Relaxed structures: Pnma YCrO3(001) on Fd-3m Si(110)

1 cell of YCrO3(001) on 2 of Si(110), with [100] along [001]; the film is strained by +2.1% and −1.7% in the plane and −0.1% along its normal. The learned potential PET-MAD placed the film on the substrate, for up to three pairs of terminations. DFT then relaxed up to 6 Å on each side of the interface, with the rest of the substrate held and the rest of the film rigid, and the same atoms of each slab alone.

The interface (14 Cr, 4 H, 42 O, 48 Si and 14 Y atoms), relaxed in r2SCAN+rVV10:
122
Lattice="0 5.431 0 -7.6806 0 0 0 0 56" pbc="T T F"
H -7.673 2.223 7.236
H -3.832 2.223 7.236
H -5.749 4.58 7.235
H -1.909 4.58 7.235
Si -5.753 0.02 8.451
Si -1.913 0.02 8.451
Si -7.672 1.355 8.452
Si -3.832 1.355 8.452
Si -7.675 2.723 10.352
Si -3.835 2.723 10.352
Si -5.754 4.077 10.35
Si -1.914 4.077 10.35
Si -5.758 0.004 12.265
Si -1.918 0.004 12.265
Si -7.677 1.359 12.264
Si -3.836 1.359 12.264
Si -3.84 2.716 14.179
Si 0 2.716 14.179
Si -5.76 4.073 14.179
Si -1.92 4.073 14.179
Si -5.76 0 16.099
Si -1.92 0 16.099
Si -3.84 1.358 16.099
Si 0 1.358 16.099
Si -3.84 2.716 18.019
Si 0 2.716 18.019
Si -5.76 4.073 18.019
Si -1.92 4.073 18.019
Si -5.76 0 19.939
Si -1.92 0 19.939
Si -3.84 1.358 19.939
Si 0 1.358 19.939
Si -3.84 2.716 21.859
Si 0 2.716 21.859
Si -5.76 4.073 21.859
Si -1.92 4.073 21.859
Si -5.76 0 23.779
Si -1.92 0 23.779
Si -3.84 1.358 23.779
Si 0 1.358 23.779
Si -7.677 2.696 25.723
Si -3.848 2.696 25.723
Si -5.763 4.064 25.702
Si -1.922 4.056 25.705
Si -7.671 1.304 27.644
Si -3.858 1.304 27.644
Si -1.924 5.396 27.633
Si -5.764 5.341 27.672
Si -3.787 2.704 29.539
Si -0.06 2.705 29.539
Si -1.924 4.164 29.629
Si -5.764 4.113 29.709
O -3.652 1.789 31.021
O -0.188 1.789 31.021
Y -5.759 0.875 31.884
Y -1.919 0.52 32.067
O -5.758 3.076 32.2
Cr -7.668 3.403 32.219
Cr -3.847 3.404 32.219
O -1.917 3.657 32.62
O -7.349 5.164 33.003
O -4.167 5.165 33.003
O -7.521 2.443 33.86
O -3.996 2.445 33.862
O -1.918 0.823 34.255
Y -5.759 3.71 34.606
Cr -3.827 0.699 34.742
Cr -0.009 0.698 34.741
Y -1.918 3.061 34.843
O -5.758 0.51 35.203
O -3.442 4.495 35.756
O -0.392 4.493 35.753
O -3.437 1.733 36.364
O -0.399 1.734 36.361
O -5.759 3.205 36.793
Y -1.916 0.324 37.246
Cr -7.679 3.385 37.342
Cr -3.838 3.386 37.341
Y -5.761 1.017 37.438
O -1.918 3.564 37.889
O -7.27 5.028 38.353
O -4.272 5.023 38.359
O -7.269 2.312 38.941
O -4.27 2.309 38.938
O -1.918 0.846 39.405
Y -5.76 3.733 39.858
Cr -7.679 0.669 39.954
Cr -3.839 0.671 39.954
Y -1.916 3.039 40.047
O -5.758 0.491 40.502
O -3.407 4.462 40.969
O -0.407 4.459 40.966
O -3.406 1.748 41.549
O -0.409 1.744 41.552
O -5.759 3.205 42.016
Y -1.916 0.324 42.469
Cr -7.679 3.385 42.565
Cr -3.838 3.386 42.564
Y -5.761 1.017 42.661
O -1.918 3.564 43.113
O -7.27 5.028 43.577
O -4.272 5.023 43.582
O -4.285 2.296 44.15
O -7.234 2.296 44.15
O -1.924 0.874 44.641
Y -5.761 3.715 45.102
Cr -3.833 0.691 45.188
Cr -0.012 0.691 45.188
Y -1.923 3.042 45.323
O -5.762 0.467 45.739
O -3.491 4.448 46.09
O -0.356 4.451 46.091
O -3.448 1.794 46.813
O -0.4 1.795 46.807
O -5.763 3.096 47.556
Cr -3.804 3.539 47.747
Cr -0.036 3.539 47.745
Y -1.919 0.365 47.885
Y -5.758 0.798 47.889
O -1.921 3.507 48.224
O -7.508 5.188 48.669
O -4.011 5.184 48.673

The strained slab of Pnma YCrO3(001) alone (14 Cr, 42 O and 14 Y atoms), relaxed in r2SCAN+rVV10:
70
Lattice="0 5.431 0 -7.6806 0 0 0 0 30.72" pbc="T T F"
O -3.67 1.466 6.68
O -0.165 1.467 6.678
O -5.758 3.122 7.16
Y -1.917 0.431 7.47
Y -5.758 0.877 7.49
Cr -7.637 3.14 7.574
Cr -3.878 3.14 7.575
O -1.918 3.525 7.829
O -7.271 4.904 8.547
O -4.246 4.904 8.55
O -7.34 2.277 9.212
O -4.176 2.277 9.214
O -1.918 0.794 9.605
Y -5.759 3.687 10.01
Cr -7.68 0.587 10.142
Cr -3.837 0.587 10.143
Y -1.918 3.005 10.192
O -5.758 0.434 10.667
O -3.4 4.407 11.165
O -0.434 4.406 11.161
O -3.412 1.684 11.73
O -0.423 1.684 11.728
O -5.759 3.138 12.2
Y -1.916 0.257 12.653
Cr -7.679 3.318 12.749
Cr -3.838 3.319 12.748
Y -5.761 0.95 12.845
O -1.918 3.497 13.297
O -7.27 4.961 13.761
O -4.272 4.956 13.766
O -7.269 2.245 14.348
O -4.27 2.242 14.345
O -1.918 0.779 14.812
Y -5.76 3.666 15.265
Cr -7.679 0.602 15.361
Cr -3.839 0.604 15.362
Y -1.916 2.972 15.454
O -5.758 0.424 15.909
O -3.407 4.395 16.376
O -0.407 4.392 16.373
O -3.406 1.681 16.956
O -0.409 1.677 16.959
O -5.759 3.138 17.423
Y -1.916 0.257 17.876
Cr -7.679 3.318 17.972
Cr -3.838 3.319 17.971
Y -5.761 0.95 18.068
O -1.918 3.497 18.52
O -7.27 4.961 18.984
O -4.272 4.956 18.989
O -7.234 2.229 19.558
O -4.285 2.229 19.557
O -1.924 0.807 20.048
Y -5.761 3.648 20.509
Cr -3.833 0.624 20.596
Cr -0.012 0.624 20.595
Y -1.923 2.975 20.73
O -5.762 0.4 21.146
O -3.49 4.381 21.497
O -0.356 4.384 21.498
O -3.448 1.727 22.221
O -0.4 1.728 22.215
O -5.763 3.029 22.963
Cr -3.804 3.472 23.154
Cr -0.036 3.472 23.152
Y -1.919 0.298 23.292
Y -5.758 0.731 23.296
O -1.921 3.44 23.632
O -7.508 5.12 24.076
O -4.011 5.117 24.08
